Relaxed point defects in LiAl2SbTe2 (I-4m2)

Each is one defect in a periodic cell, named by the atoms that it adds and removes. Nearby atoms may have rearranged, and its site needn't be the most stable one. Unless it was free, the lattice is the bulk crystal's, which may come from another functional.

Li in place of one Te atom (Al18Li10Sb9Te17, charge -3), loosely relaxed in r2SCAN+rVV10:
54
Lattice="12.8937 0 0 0 12.8937 0 6.4468 6.4468 9.5397" pbc="T T T"
Li 4.085 0.128 0.049
Li 4.246 4.275 0.031
Li 8.537 4.289 0.044
Li 4.277 8.612 0.025
Li 8.573 8.606 0.045
Li 0.119 8.555 0.073
Li 8.388 12.927 0.058
Li 0.263 3.545 0.332
Li 12.465 0.552 0.802
Te 8.439 2.186 1.684
Te 13 6.302 1.657
Te 4.378 6.475 1.724
Te 8.649 6.472 1.734
Te 4.304 10.791 1.72
Te 8.587 10.763 1.749
Te 4.246 2.221 1.777
Te 12.883 10.844 1.755
Al 11.146 2.052 2.565
Al 14.562 2.209 2.893
Al 6.366 2.298 3.255
Al 10.845 6.361 3.274
Al 15.104 6.404 3.287
Al 6.496 6.464 3.324
Al 6.436 10.842 3.321
Al 15.064 10.82 3.338
Al 10.701 10.769 3.379
Sb 10.901 4.027 4.484
Sb 10.776 13.075 4.673
Sb 15.122 4.213 4.752
Sb 15.027 8.596 4.827
Sb 6.447 13.032 4.831
Sb 15.071 13.029 4.79
Sb 6.614 4.373 4.919
Sb 10.66 8.542 4.879
Sb 6.447 8.661 4.862
Al 12.908 4.274 6.195
Al 4.333 4.33 6.302
Al 9.092 4.891 6.313
Al 12.88 12.914 6.279
Al 8.659 13.229 6.312
Al 12.847 8.595 6.369
Al 17.177 8.62 6.423
Al 17.2 12.902 6.403
Al 8.523 8.836 6.549
Te 12.709 6.396 7.845
Te 12.86 10.78 7.874
Te 8.578 11.131 7.891
Te 12.899 15.068 7.874
Te 8.65 15.376 7.862
Te 17.137 6.442 7.979
Te 17.264 10.74 8.018
Te 17.233 15.099 7.959
Li 6.929 17.986 8.025
Te 8.111 7.492 8.735

Li in place of one Te atom (Al18Li10Sb9Te17, charge -2, atomic moments summing to 0.3 μB), relaxed in r2SCAN+rVV10:
54
Lattice="12.8937 0 0 0 12.8937 0 6.4468 6.4468 9.5397" pbc="T T T"
Li 4.296 4.31 0.048
Li 8.522 4.308 0.043
Li 4.299 8.63 0.031
Li 8.553 8.633 0.041
Li 4.264 0.107 0.091
Li 8.439 0.057 0.052
Li 12.911 8.552 0.134
Li 12.978 3.799 0.43
Li 12.933 0.742 0.923
Te 4.409 2.231 1.736
Te 8.561 2.2 1.693
Te 12.926 6.35 1.704
Te 4.35 6.499 1.73
Te 8.615 6.494 1.725
Te 4.331 10.791 1.724
Te 8.587 10.789 1.735
Te 12.896 10.908 1.744
Al 11.162 2.094 2.663
Al 14.727 2.17 2.716
Al 6.503 2.292 3.275
Al 10.765 6.398 3.308
Al 15.073 6.436 3.285
Al 6.48 6.515 3.314
Al 10.7 10.821 3.348
Al 15.089 10.831 3.321
Al 6.453 10.862 3.319
Sb 10.799 4.092 4.579
Sb 15.029 4.181 4.645
Sb 10.745 13.082 4.716
Sb 15.064 13.071 4.728
Sb 10.688 8.603 4.847
Sb 15.032 8.625 4.821
Sb 6.533 4.413 4.92
Sb 6.451 8.694 4.864
Sb 6.473 13.029 4.858
Al 12.878 4.299 6.197
Al 17.101 4.387 6.251
Al 12.893 12.951 6.258
Al 8.868 4.629 6.367
Al 12.86 8.634 6.361
Al 17.179 8.67 6.413
Al 17.181 12.963 6.37
Al 8.65 13.075 6.384
Al 8.557 8.766 6.503
Te 12.796 6.428 7.822
Te 12.866 10.826 7.855
Te 12.891 15.094 7.861
Te 17.198 15.176 7.931
Te 8.59 15.273 7.928
Te 17.13 6.486 7.952
Te 17.227 10.807 7.998
Te 8.534 10.943 8.006
Te 8.371 6.824 8.273
Li 6.482 17.676 8.275

Li in place of one Sb atom (Al18Li10Sb8Te18, charge +2), relaxed in r2SCAN+rVV10:
54
Lattice="12.8937 0 0 0 12.8937 0 6.4468 6.4468 9.5397" pbc="T T T"
Li 0.115 4.272 0.016
Li 8.659 4.307 0.016
Li 0.077 8.664 0.011
Li 8.606 8.712 0.004
Li 4.367 8.713 0.085
Li 8.455 12.801 0.13
Te 4.306 2.019 1.643
Te 4.293 6.349 1.613
Te 8.658 6.526 1.647
Te 12.939 6.476 1.627
Te 8.646 2.15 1.65
Te 12.943 2.15 1.658
Te 13.148 10.807 1.663
Te 8.743 10.725 1.824
Te 4.674 10.675 2.036
Al 6.53 5.804 2.841
Al 14.993 6.324 3.243
Al 10.827 6.494 3.239
Al 10.982 10.826 3.214
Al 6.478 14.899 3.157
Al 15.064 14.977 3.216
Al 10.802 15.059 3.209
Al 2.315 10.782 3.301
Li 4.582 8.391 3.406
Al 6.937 10.458 3.775
Sb 10.751 4.333 4.733
Sb 10.735 8.68 4.731
Sb 6.416 4.153 4.816
Sb 15 4.221 4.795
Sb 14.946 8.545 4.778
Sb 10.826 12.96 4.799
Sb 6.569 12.886 4.858
Sb 15.097 12.9 4.857
Al 8.29 8.974 5.856
Al 12.844 4.301 6.347
Al 8.616 4.466 6.285
Al 4.377 12.954 6.337
Al 17.124 17.164 6.34
Al 12.745 8.594 6.441
Al 12.928 12.94 6.375
Al 8.698 13.12 6.397
Al 16.695 8.571 6.73
Te 8.392 6.788 7.524
Te 8.583 10.855 7.749
Te 12.797 6.429 7.936
Te 12.936 10.769 7.92
Te 17.295 10.762 7.892
Te 12.922 15.084 7.923
Te 17.248 15.07 7.934
Te 8.691 15.294 7.939
Te 17.131 6.381 7.98
Li 10.676 10.526 9.404
Li 10.498 19.246 9.425
Li 6.528 6.475 9.5

Li in place of one Sb atom (Al18Li10Sb8Te18, charge +4), relaxed in r2SCAN+rVV10:
54
Lattice="12.8937 0 0 0 12.8937 0 6.4468 6.4468 9.5397" pbc="T T T"
Li 12.845 8.541 -0.001
Li 12.925 0.046 0.063
Li 12.77 4.238 0.098
Li 8.535 4.468 0.097
Te 8.731 10.677 1.453
Te 4.326 10.899 1.477
Te 12.918 10.734 1.58
Te 13.052 2.15 1.684
Te 8.758 2.175 1.682
Te 12.716 6.432 1.666
Te 4.661 2.532 1.789
Te 8.206 6.503 1.976
Te 4.313 6.8 2.044
Al 6.114 4.929 2.494
Al 6.553 11.194 2.732
Al 2.176 10.936 3.091
Al 2.274 2.3 3.231
Al 10.571 6.346 3.23
Al 14.835 6.465 3.22
Al 10.788 10.812 3.152
Al 10.902 15.074 3.244
Al 6.752 14.836 3.389
Li 5.508 6.879 4.643
Sb 14.875 8.753 4.595
Sb 10.624 8.616 4.652
Sb 10.803 12.909 4.738
Sb 15.111 13.004 4.702
Sb 10.802 4.3 4.827
Sb 15.034 4.388 4.802
Sb 6.513 12.655 4.881
Sb 6.53 4.089 4.963
Al 12.779 8.772 6.243
Al 8.724 12.888 6.35
Al 17.157 12.902 6.317
Al 12.947 13.021 6.268
Al 17.146 17.065 6.324
Al 12.926 4.412 6.379
Al 8.742 17.177 6.433
Al 9.089 8.654 6.736
Al 16.327 8.692 6.731
Te 17.623 6.595 7.465
Te 13.139 6.662 7.804
Te 12.871 10.891 7.843
Te 17.121 10.799 7.939
Te 8.565 15.008 7.925
Te 17.134 14.998 7.928
Te 12.877 15.133 7.854
Te 8.725 6.454 8.021
Te 8.498 10.81 8.006
Li 15.385 6.504 9.408
Li 11.027 6.763 9.514
Li 10.711 11.199 9.515
Li 14.931 14.787 9.503
Li 10.759 15.045 9.474

Li in place of one Sb atom (Al18Li10Sb8Te18, charge -2), loosely relaxed in r2SCAN+rVV10:
54
Lattice="12.8937 0 0 0 12.8937 0 6.4468 6.4468 9.5397" pbc="T T T"
Li 8.496 4.274 0.012
Li 8.495 12.877 0.006
Li 0.112 8.528 0.052
Li 8.649 8.569 0.102
Li 4.384 8.569 0.176
Te 12.96 2.094 1.644
Te 4.277 2.155 1.602
Te 8.623 2.135 1.664
Te 8.762 6.377 1.688
Te 13.127 6.385 1.714
Te 13.116 10.685 1.736
Te 8.767 10.789 1.674
Te 4.563 6.424 1.904
Te 4.543 10.769 1.871
Al 6.436 2.19 3.177
Al 10.922 6.486 3.232
Al 10.908 10.658 3.24
Al 10.806 15.034 3.207
Al 15.076 15.059 3.24
Al 2.311 6.492 3.343
Al 2.307 10.736 3.346
Li 4.861 8.602 3.538
Al 6.892 6.618 3.618
Al 6.852 10.66 3.557
Sb 10.795 12.885 4.748
Sb 6.533 4.249 4.812
Sb 10.79 4.278 4.766
Sb 15.118 4.298 4.845
Sb 10.508 8.569 4.794
Sb 15.11 12.934 4.848
Sb 6.496 13.002 4.783
Sb 15.162 8.621 4.98
Al 7.086 8.694 5.284
Al 12.914 4.309 6.341
Al 12.732 8.623 6.276
Al 8.628 12.876 6.342
Al 12.904 12.938 6.343
Al 4.397 4.342 6.395
Al 4.384 12.937 6.402
Al 8.65 17.136 6.401
Al 4.684 8.641 6.453
Te 8.424 10.529 7.456
Te 8.44 6.521 7.597
Te 12.794 6.478 7.882
Te 12.788 10.783 7.889
Te 12.956 15.077 7.93
Te 17.151 6.455 7.993
Te 17.159 10.839 8.004
Te 8.736 14.983 7.961
Te 17.268 15.093 7.961
Li 10.495 6.393 9.424
Li 10.458 10.786 9.404
Li 6.574 10.727 9.472
Li 6.535 19.2 9.5

Li in place of one Sb atom (Al18Li10Sb8Te18, charge -4), loosely relaxed in r2SCAN+rVV10:
54
Lattice="12.8937 0 0 0 12.8937 0 6.4468 6.4468 9.5397" pbc="T T T"
Li 4.161 4.37 0.042
Li 12.832 8.547 0.014
Li 4.139 12.811 0.022
Li 4.138 8.597 0.135
Li 8.612 8.578 0.087
Te 4.282 2.146 1.676
Te 8.597 2.129 1.679
Te 12.895 2.114 1.664
Te 8.654 6.377 1.699
Te 12.925 6.403 1.694
Te 12.902 10.712 1.699
Te 4.32 6.476 1.793
Te 4.317 10.747 1.803
Te 8.591 10.777 1.772
Al 10.77 6.488 3.231
Al 15.056 6.515 3.25
Li 8.436 8.537 3.159
Al 10.744 15.043 3.244
Al 10.753 10.7 3.256
Al 15.042 10.685 3.254
Al 15.031 15.049 3.253
Al 6.429 15.052 3.31
Al 6.153 7.268 3.934
Al 6.178 9.997 3.894
Sb 6.422 4.454 4.672
Sb 6.425 12.751 4.671
Sb 10.718 4.307 4.804
Sb 15.036 4.319 4.807
Sb 10.721 12.893 4.81
Sb 15.03 12.889 4.807
Sb 10.579 8.594 4.9
Sb 15.121 8.604 4.891
Al 4.916 8.614 5.904
Al 7.689 8.597 5.884
Al 4.361 4.333 6.332
Al 8.485 4.339 6.321
Al 12.865 8.612 6.292
Al 4.357 12.887 6.328
Al 8.491 12.865 6.326
Al 12.873 4.305 6.358
Al 12.874 12.93 6.366
Te 8.54 6.521 7.765
Te 17.182 6.51 7.804
Te 8.555 10.689 7.768
Te 17.198 10.703 7.784
Te 12.835 6.469 7.918
Te 12.842 10.77 7.916
Te 8.538 15.055 7.855
Te 17.145 15.061 7.868
Te 12.825 15.074 7.961
Li 6.423 10.741 9.467
Li 15.097 10.736 9.505
Li 6.414 19.246 9.462
Li 15.087 19.268 9.52

Li in place of one Sb atom (Al18Li10Sb8Te18, charge +1, atomic moments summing to 0.3 μB), relaxed in r2SCAN+rVV10:
54
Lattice="12.8937 0 0 0 12.8937 0 6.4468 6.4468 9.5397" pbc="T T T"
Li 8.747 4.356 0.014
Li 0.045 8.623 0.014
Li 8.608 8.571 0.103
Li 4.351 8.685 0.12
Li 8.499 12.818 0.094
Te 4.297 2.041 1.628
Te 8.675 2.157 1.628
Te 12.935 2.153 1.644
Te 12.828 6.433 1.622
Te 13.134 10.804 1.632
Te 4.238 6.352 1.669
Te 8.76 10.707 1.799
Te 8.488 6.485 1.866
Te 4.677 10.718 2.023
Al 6.491 14.96 3.117
Al 10.806 2.191 3.218
Al 14.922 6.342 3.21
Al 10.987 10.833 3.209
Al 15.054 14.994 3.213
Al 10.749 6.516 3.278
Li 4.454 8.455 3.344
Al 2.296 10.76 3.282
Al 6.327 6.309 3.356
Al 6.974 10.455 3.783
Sb 6.395 4.141 4.822
Sb 15.006 4.229 4.796
Sb 10.745 4.343 4.773
Sb 14.944 8.526 4.763
Sb 10.803 8.71 4.767
Sb 6.598 12.916 4.814
Sb 15.104 12.894 4.83
Sb 10.838 12.971 4.8
Al 8.362 9.045 5.873
Al 8.578 4.456 6.291
Al 4.26 8.345 6.266
Al 4.407 12.841 6.296
Al 12.952 12.951 6.378
Al 8.702 13.133 6.395
Al 17.139 17.036 6.369
Al 12.862 17.191 6.362
Al 12.833 8.621 6.47
Te 8.387 6.816 7.507
Te 17.299 10.557 7.683
Te 8.604 10.9 7.799
Te 17.128 6.312 7.897
Te 12.979 10.802 7.948
Te 17.204 14.92 7.947
Te 12.805 6.438 7.95
Te 12.933 15.083 7.952
Te 8.679 15.292 7.957
Li 10.483 6.388 9.405
Li 6.482 6.476 9.459
Li 10.729 10.592 9.45
Li 6.463 10.709 9.483

Li in place of one Sb atom (Al18Li10Sb8Te18, charge +3, atomic moments summing to 0.4 μB), relaxed in r2SCAN+rVV10:
54
Lattice="12.8937 0 0 0 12.8937 0 6.4468 6.4468 9.5397" pbc="T T T"
Li 4.414 0.075 0.002
Li 12.862 8.549 0.006
Li 12.828 4.244 0.109
Li 4.258 4.429 0.085
Li 8.554 4.533 0.115
Li 12.896 12.913 0.075
Te 8.73 10.768 1.532
Te 4.341 10.727 1.577
Te 12.938 10.728 1.623
Te 12.948 2.135 1.697
Te 4.379 2.202 1.696
Te 8.68 2.231 1.679
Te 12.861 6.449 1.682
Te 4.334 6.619 1.853
Te 8.537 6.689 1.866
Al 6.499 5.071 2.326
Al 6.54 11.255 2.799
Al 2.202 2.188 3.206
Al 10.811 2.197 3.242
Al 14.969 6.404 3.214
Al 10.815 10.845 3.198
Al 2.178 10.881 3.161
Al 6.531 15.025 3.236
Al 10.739 6.415 3.251
Li 5.265 6.826 4.55
Sb 14.973 8.674 4.647
Sb 10.762 8.645 4.696
Sb 10.799 4.321 4.816
Sb 15.019 4.312 4.78
Sb 6.502 12.86 4.837
Sb 10.801 12.945 4.771
Sb 15.056 12.961 4.761
Sb 6.517 4.25 4.88
Al 12.87 8.726 6.343
Al 8.691 12.924 6.335
Al 4.281 12.985 6.288
Al 12.923 12.97 6.332
Al 4.265 17.114 6.267
Al 12.919 4.392 6.379
Al 8.702 17.172 6.381
Al 9.135 8.645 6.723
Al 16.534 8.797 6.701
Te 17.431 6.577 7.63
Te 12.996 6.582 7.881
Te 12.863 10.853 7.915
Te 8.577 15.035 7.913
Te 12.879 15.118 7.864
Te 17.178 15.082 7.897
Te 8.632 6.447 7.965
Te 8.509 10.81 7.951
Te 17.173 10.915 7.956
Li 15.218 6.56 9.462
Li 10.749 14.973 9.471
Li 14.981 14.973 9.472

Li in place of one Sb atom (Al18Li10Sb8Te18, charge -1, atomic moments summing to 0.4 μB), relaxed in r2SCAN+rVV10:
54
Lattice="12.8937 0 0 0 12.8937 0 6.4468 6.4468 9.5397" pbc="T T T"
Li 8.467 4.257 0.022
Li 0.131 8.547 0.049
Li 8.668 8.555 0.049
Li 8.458 12.841 0.024
Li 4.364 8.562 0.144
Te 4.267 2.141 1.608
Te 12.971 2.111 1.638
Te 8.629 2.111 1.662
Te 8.802 6.387 1.669
Te 13.168 6.405 1.704
Te 8.779 10.728 1.698
Te 13.149 10.704 1.722
Te 4.573 6.443 1.904
Te 4.553 10.731 1.889
Al 6.438 2.164 3.156
Al 10.968 6.501 3.224
Al 10.954 10.668 3.246
Al 10.818 15.037 3.195
Al 15.069 15.053 3.253
Al 2.318 6.487 3.369
Al 2.306 10.73 3.376
Al 6.902 6.635 3.509
Al 6.839 10.629 3.494
Li 4.806 8.578 3.614
Sb 10.811 4.292 4.741
Sb 10.815 12.894 4.738
Sb 6.503 4.278 4.77
Sb 10.559 8.58 4.787
Sb 6.491 12.955 4.793
Sb 15.109 4.292 4.856
Sb 15.109 12.93 4.862
Sb 15.165 8.616 5.012
Al 7.14 8.583 5.517
Al 8.643 4.28 6.313
Al 12.74 8.615 6.31
Al 8.649 12.907 6.313
Al 4.384 4.347 6.395
Al 12.907 4.298 6.354
Al 4.371 12.93 6.418
Al 12.905 12.932 6.357
Al 4.647 8.653 6.536
Te 8.417 10.547 7.426
Te 8.363 6.613 7.479
Te 12.764 6.461 7.902
Te 12.773 10.781 7.906
Te 8.723 15.047 7.913
Te 12.947 15.068 7.94
Te 17.129 6.436 8.024
Te 17.296 15.097 7.95
Te 17.152 10.857 8.05
Li 10.445 6.453 9.376
Li 10.446 10.746 9.404
Li 6.585 10.742 9.478
Li 6.532 19.231 9.495

Li in place of one Sb atom (Al18Li10Sb8Te18, charge -3, atomic moments summing to 0.3 μB), loosely relaxed in r2SCAN+rVV10:
54
Lattice="12.8937 0 0 0 12.8937 0 6.4468 6.4468 9.5397" pbc="T T T"
Li 0.071 12.725 0.003
Li 0.068 8.534 0.058
Li 4.335 8.55 0.115
Li 8.653 8.567 0.087
Te 4.344 2.138 1.639
Te 12.98 2.099 1.648
Te 8.67 2.139 1.686
Te 8.743 6.372 1.666
Te 8.757 10.802 1.65
Te 4.443 6.385 1.799
Te 13.008 6.41 1.752
Te 13.012 10.667 1.781
Te 4.459 10.75 1.815
Al 6.487 2.201 3.23
Al 10.841 15.047 3.247
Al 2.214 15.051 3.234
Al 2.247 6.497 3.305
Al 10.835 6.562 3.307
Al 10.826 10.616 3.318
Al 15.144 10.703 3.333
Li 4.752 8.573 3.41
Al 6.781 6.666 3.516
Al 6.763 10.633 3.466
Sb 6.57 4.314 4.802
Sb 10.771 4.312 4.794
Sb 15.126 4.303 4.825
Sb 10.77 12.881 4.779
Sb 15.119 12.914 4.83
Sb 6.541 12.966 4.771
Sb 10.378 8.587 4.958
Sb 15.184 8.599 4.972
Al 7.078 8.692 5.089
Al 12.737 8.613 6.208
Al 12.925 4.316 6.337
Al 4.787 8.634 6.319
Al 12.913 12.914 6.338
Al 4.421 4.342 6.362
Al 4.413 12.918 6.366
Al 8.634 12.876 6.425
Al 8.656 17.2 6.473
Te 8.517 10.678 7.7
Te 8.583 6.424 7.87
Te 12.88 6.487 7.864
Te 17.217 6.469 7.923
Te 12.852 10.756 7.869
Te 17.19 10.808 7.936
Te 12.944 15.067 7.922
Te 17.252 15.081 7.922
Te 8.681 15.019 7.957
Li 10.555 10.773 9.446
Li 15.035 6.456 9.512
Li 15.008 10.705 9.526
Li 6.535 10.769 9.508
Li 10.657 19.243 9.503

Li in place of one Al atom (Al17Li10Sb9Te18, charge -2), relaxed in r2SCAN+rVV10:
54
Lattice="12.8937 0 0 0 12.8937 0 6.4468 6.4468 9.5397" pbc="T T T"
Li 12.864 12.866 0.006
Te 4.315 6.416 1.632
Te 8.646 6.412 1.634
Te 12.923 6.434 1.649
Te 8.641 10.707 1.649
Te 4.283 2.107 1.669
Te 8.639 2.101 1.651
Te 12.918 2.138 1.664
Te 4.282 10.722 1.663
Te 12.919 10.73 1.673
Al 6.474 6.444 3.169
Al 10.77 6.458 3.224
Al 15.07 6.46 3.222
Al 6.459 10.75 3.162
Al 6.46 15.032 3.168
Al 10.757 14.961 3.248
Al 10.753 10.836 3.253
Al 15.061 10.852 3.277
Al 15.056 14.954 3.271
Sb 6.452 4.301 4.731
Sb 10.776 4.286 4.741
Sb 15.021 4.293 4.748
Sb 6.452 8.595 4.729
Sb 6.439 12.895 4.724
Sb 10.782 8.629 4.755
Sb 15.02 8.626 4.761
Sb 10.881 12.904 4.853
Sb 14.873 12.909 4.896
Al 4.237 12.914 6.212
Al 8.64 12.914 6.202
Al 4.282 4.31 6.284
Al 8.616 4.309 6.281
Al 4.287 8.621 6.286
Al 8.615 8.623 6.28
Al 12.896 8.664 6.394
Al 12.893 17.181 6.372
Li 12.844 12.902 6.686
Te 8.57 6.471 7.84
Te 12.868 6.471 7.833
Te 17.173 6.47 7.845
Te 8.57 10.784 7.819
Te 17.203 10.782 7.824
Te 8.564 15.054 7.822
Te 17.197 15.056 7.827
Te 12.882 10.62 8.04
Te 12.878 15.233 8.011
Li 6.431 10.709 9.515
Li 10.693 10.656 9.52
Li 15.059 10.661 9.517
Li 10.708 15.044 9.505
Li 15.033 15.029 9.5
Li 19.319 15.038 9.521
Li 10.734 19.297 9.513
Li 14.983 19.285 9.508

Li in place of one Al atom (Al17Li10Sb9Te18, charge -1, atomic moments summing to 0.5 μB), relaxed in r2SCAN+rVV10:
54
Lattice="12.8937 0 0 0 12.8937 0 6.4468 6.4468 9.5397" pbc="T T T"
Li 4.233 4.181 0.032
Li 4.267 8.606 0.008
Te 12.948 2.145 1.629
Te 4.318 6.408 1.623
Te 8.631 6.407 1.622
Te 12.926 6.431 1.633
Te 12.935 10.722 1.635
Te 4.314 2.076 1.692
Te 8.654 2.09 1.678
Te 4.304 10.732 1.682
Te 8.645 10.714 1.666
Al 6.469 6.442 3.167
Al 2.178 6.458 3.202
Al 10.769 6.46 3.19
Al 6.471 10.748 3.191
Al 10.796 10.768 3.215
Al 15.057 10.809 3.249
Al 6.479 15.035 3.204
Al 10.819 15.048 3.217
Al 15.063 14.992 3.251
Sb 6.456 4.307 4.742
Sb 10.78 4.322 4.75
Sb 15.028 4.307 4.745
Sb 6.453 8.589 4.734
Sb 10.779 8.604 4.751
Sb 15.02 8.611 4.753
Sb 6.45 12.893 4.768
Sb 10.85 12.91 4.771
Sb 14.859 12.905 4.832
Al 4.285 4.325 6.282
Al 8.616 4.327 6.284
Al 4.284 8.612 6.279
Al 8.612 8.614 6.278
Al 8.657 12.92 6.299
Al 17.107 12.918 6.266
Al 12.905 4.318 6.365
Al 12.897 8.63 6.376
Li 12.893 12.908 6.713
Te 8.58 6.478 7.848
Te 17.172 6.475 7.848
Te 8.572 10.768 7.839
Te 17.154 10.772 7.83
Te 8.574 15.079 7.847
Te 17.16 15.071 7.834
Te 12.878 6.472 7.858
Te 12.816 10.622 7.992
Te 12.836 15.223 7.964
Li 15.014 10.661 9.525
Li 19.303 10.725 9.504
Li 14.994 15.028 9.512
Li 19.303 15.019 9.513
Li 10.73 19.288 9.515
Li 15.004 19.286 9.515
Li 19.309 19.314 9.524

Al in place of one Te atom (Al19Li9Sb9Te17, charge +3), relaxed in r2SCAN+rVV10:
54
Lattice="12.8937 0 0 0 12.8937 0 6.4468 6.4468 9.5397" pbc="T T T"
Li 12.843 8.727 0.04
Te 4.356 2.083 1.584
Te 8.626 2.082 1.583
Te 4.342 6.416 1.586
Te 8.623 6.418 1.589
Te 12.931 6.482 1.586
Te 4.352 10.73 1.624
Te 8.604 10.729 1.637
Te 12.92 11.182 1.881
Al 12.911 13.711 2.985
Al 2.205 6.483 3.115
Al 6.477 6.478 3.136
Al 10.754 6.488 3.114
Al 6.493 2.185 3.186
Al 6.469 10.747 3.199
Al 2.331 10.747 3.27
Al 10.613 10.764 3.284
Al 10.529 15.085 3.329
Al 2.479 15.08 3.361
Sb 6.452 4.349 4.704
Sb 10.785 4.376 4.721
Sb 15.01 4.368 4.724
Sb 6.456 8.606 4.715
Sb 10.769 8.596 4.724
Sb 15.041 8.585 4.728
Sb 6.454 12.927 4.729
Sb 10.681 12.911 4.869
Sb 15.092 12.892 4.861
Al 8.602 4.395 6.244
Al 4.314 8.649 6.249
Al 8.596 8.675 6.239
Al 12.89 4.339 6.321
Al 4.301 4.373 6.252
Al 12.899 8.63 6.284
Al 12.88 12.939 6.422
Al 4.444 13.006 6.451
Al 8.454 13.017 6.456
Te 8.677 6.545 7.788
Te 12.882 6.497 7.835
Te 17.087 6.516 7.809
Te 8.585 10.793 7.853
Te 12.868 10.757 7.86
Te 17.151 10.782 7.851
Te 12.85 15.116 7.882
Te 8.543 15.215 7.891
Te 17.157 15.187 7.894
Li 6.443 18.728 8.911
Li 10.715 10.714 9.511
Li 15.001 10.712 9.516
Li 6.421 10.763 9.485
Li 10.689 15.009 9.525
Li 14.988 15.012 9.532
Li 10.746 19.26 9.478
Li 14.984 19.255 9.493

Al in place of one Te atom (Al19Li9Sb9Te17, charge -1), relaxed in r2SCAN+rVV10:
54
Lattice="12.8937 0 0 0 12.8937 0 6.4468 6.4468 9.5397" pbc="T T T"
Li 4.289 8.588 0.035
Li 8.582 8.592 0.04
Li 4.257 4.185 0.061
Li 8.508 4.204 0.059
Li 4.28 12.907 0.059
Li 8.46 12.903 0.058
Li 12.906 8.824 0.199
Al 12.984 1.507 1.577
Te 12.918 6.306 1.571
Te 8.608 2.11 1.737
Te 4.329 6.41 1.658
Te 8.613 6.419 1.664
Te 4.34 10.747 1.715
Te 8.621 10.755 1.716
Te 4.367 2.105 1.758
Te 12.926 11.36 1.789
Al 10.951 14.945 3.077
Al 14.943 14.914 3.139
Al 6.464 6.428 3.233
Al 10.787 6.397 3.197
Al 15.041 6.379 3.188
Al 6.475 10.773 3.286
Al 10.734 10.879 3.313
Al 15.107 10.869 3.306
Al 6.492 15.038 3.266
Sb 10.789 4.208 4.687
Sb 15.03 4.206 4.705
Sb 10.777 8.613 4.698
Sb 14.989 8.6 4.679
Sb 6.464 4.302 4.813
Sb 6.444 8.59 4.79
Sb 6.472 12.908 4.87
Sb 15.138 12.937 4.938
Sb 10.709 12.975 4.904
Al 4.251 4.286 6.278
Al 8.679 4.299 6.272
Al 12.899 4.295 6.281
Al 8.632 8.626 6.3
Al 12.883 8.606 6.31
Al 17.125 8.62 6.27
Al 12.908 12.9 6.373
Al 8.592 12.912 6.457
Al 17.255 12.907 6.48
Te 8.687 6.457 7.805
Te 12.833 6.45 7.838
Te 16.967 6.459 7.78
Te 8.548 10.711 7.944
Te 12.841 10.73 7.898
Te 17.136 10.695 7.938
Te 8.569 15.126 7.947
Te 12.894 15.085 7.911
Te 17.228 15.124 7.968
Li 6.372 6.508 8.956
Li 19.282 10.23 9.507

Al in place of one Te atom (Al19Li9Sb9Te17, charge -3), loosely relaxed in r2SCAN+rVV10:
54
Lattice="12.8937 0 0 0 12.8937 0 6.4468 6.4468 9.5397" pbc="T T T"
Li 8.422 4.289 0.041
Li 8.417 12.866 0.017
Li 4.12 4.216 0.104
Li 12.581 4.411 0.139
Li 4.184 12.924 0.101
Li 12.414 12.727 0.265
Al 0.629 2.127 0.845
Te 8.774 2.133 1.58
Te 4.303 6.445 1.729
Te 8.586 6.47 1.727
Te 4.334 10.703 1.718
Te 8.631 10.71 1.719
Te 4.488 2.141 1.755
Te 12.871 6.535 1.757
Te 12.901 10.584 1.761
Al 11.549 2.072 2.45
Al 2.002 2.097 2.952
Al 6.681 2.202 3.179
Al 6.445 6.444 3.307
Al 10.727 6.381 3.347
Al 15.028 6.399 3.28
Al 15.061 10.745 3.286
Al 6.481 10.772 3.29
Al 10.755 10.715 3.361
Sb 10.827 4.023 4.508
Sb 10.86 13.053 4.568
Sb 15.082 4.183 4.704
Sb 15.084 12.946 4.745
Sb 6.589 4.309 4.843
Sb 14.99 8.577 4.83
Sb 6.561 12.957 4.782
Sb 6.422 8.62 4.871
Sb 10.604 8.552 4.928
Al 4.332 4.298 6.248
Al 12.864 4.259 6.18
Al 12.887 12.884 6.247
Al 4.344 12.947 6.266
Al 8.787 12.923 6.277
Al 8.872 4.53 6.351
Al 12.813 8.584 6.385
Al 17.13 8.632 6.389
Al 8.48 8.655 6.593
Te 12.738 6.369 7.838
Te 17.03 6.425 7.845
Te 12.915 15.042 7.84
Te 8.671 15.116 7.812
Te 12.728 10.779 7.888
Te 17.03 10.845 7.864
Te 17.216 15.075 7.875
Te 8.389 10.884 8.031
Te 8.275 6.604 8.261
Li 6.535 14.992 9.456
Li 10.743 15.002 9.524
Li 15.032 15.021 9.538

Al in place of one Te atom (Al19Li9Sb9Te17, charge -2, atomic moments summing to 0.3 μB), loosely relaxed in r2SCAN+rVV10:
54
Lattice="12.8937 0 0 0 12.8937 0 6.4468 6.4468 9.5397" pbc="T T T"
Li 8.473 4.263 0.034
Li 0.028 8.528 0.015
Li 4.311 8.571 0.006
Li 8.587 8.572 0.007
Li 8.437 12.89 0.041
Li 4.227 4.234 0.06
Li 4.202 12.935 0.08
Al 13.218 1.972 1.172
Te 8.706 2.141 1.647
Te 4.477 2.157 1.736
Te 4.325 6.439 1.704
Te 8.606 6.445 1.702
Te 12.892 6.391 1.714
Te 4.335 10.73 1.701
Te 8.624 10.721 1.703
Te 12.893 10.667 1.735
Al 11.217 2.122 2.795
Al 2.061 2.178 2.986
Al 6.616 2.19 3.223
Al 6.464 6.447 3.278
Al 10.745 6.387 3.3
Al 15.051 6.419 3.257
Al 10.745 10.735 3.32
Al 6.477 10.773 3.271
Al 15.06 10.789 3.26
Sb 10.782 4.14 4.671
Sb 15.079 4.234 4.729
Sb 10.811 12.995 4.679
Sb 15.084 12.985 4.73
Sb 6.528 4.316 4.839
Sb 6.43 8.616 4.835
Sb 15.002 8.61 4.777
Sb 6.521 12.938 4.804
Sb 10.665 8.56 4.857
Al 12.897 4.297 6.246
Al 4.301 4.322 6.288
Al 17.137 8.636 6.345
Al 8.713 12.946 6.311
Al 12.918 12.914 6.267
Al 4.312 12.954 6.293
Al 8.74 4.416 6.364
Al 12.849 8.601 6.352
Al 8.53 8.624 6.477
Te 17.018 6.464 7.842
Te 12.77 6.426 7.858
Te 8.527 10.837 7.939
Te 12.807 10.786 7.863
Te 17.068 10.821 7.859
Te 8.627 15.092 7.888
Te 12.911 15.062 7.86
Te 17.209 15.089 7.892
Te 8.409 6.513 8.069
Li 19.196 10.76 9.485
Li 19.045 19.102 9.491
